Relaxed crystal structures

AgIn2AsS2 (Cc), relaxed in r2SCAN:
{"group": "Cc", "cell": {"a": 7.194, "b": 12.626, "c": 7.232, "beta": 108.46}, "sites": [["Ag", "4a", 0, 0.0829, 0], ["In", "4a", 0.0269, 0.4203, 0.0125], ["In", "4a", 0.0168, 0.7477, 0.0198], ["As", "4a", 0.377, 0.0828, 0.1365], ["S", "4a", 0.3922, 0.4124, 0.1285], ["S", "4a", 0.3941, 0.7543, 0.1421]]}

Ag2HgSnTe2S2 (C2), relaxed in r2SCAN:
{"group": "C2", "cell": {"a": 8.706, "b": 12.052, "c": 6.079, "beta": 133.34}, "sites": [["Ag", "2a", 0, 0, 0], ["Ag", "2b", 0, 0.1853, 0.5], ["Hg", "2b", 0, 0.7314, 0.5], ["Sn", "2a", 0, 0.4846, 0], ["Te", "4c", 0.2634, 0.853, 0.4881], ["S", "4c", 0.2747, 0.0994, 1.0146]]}
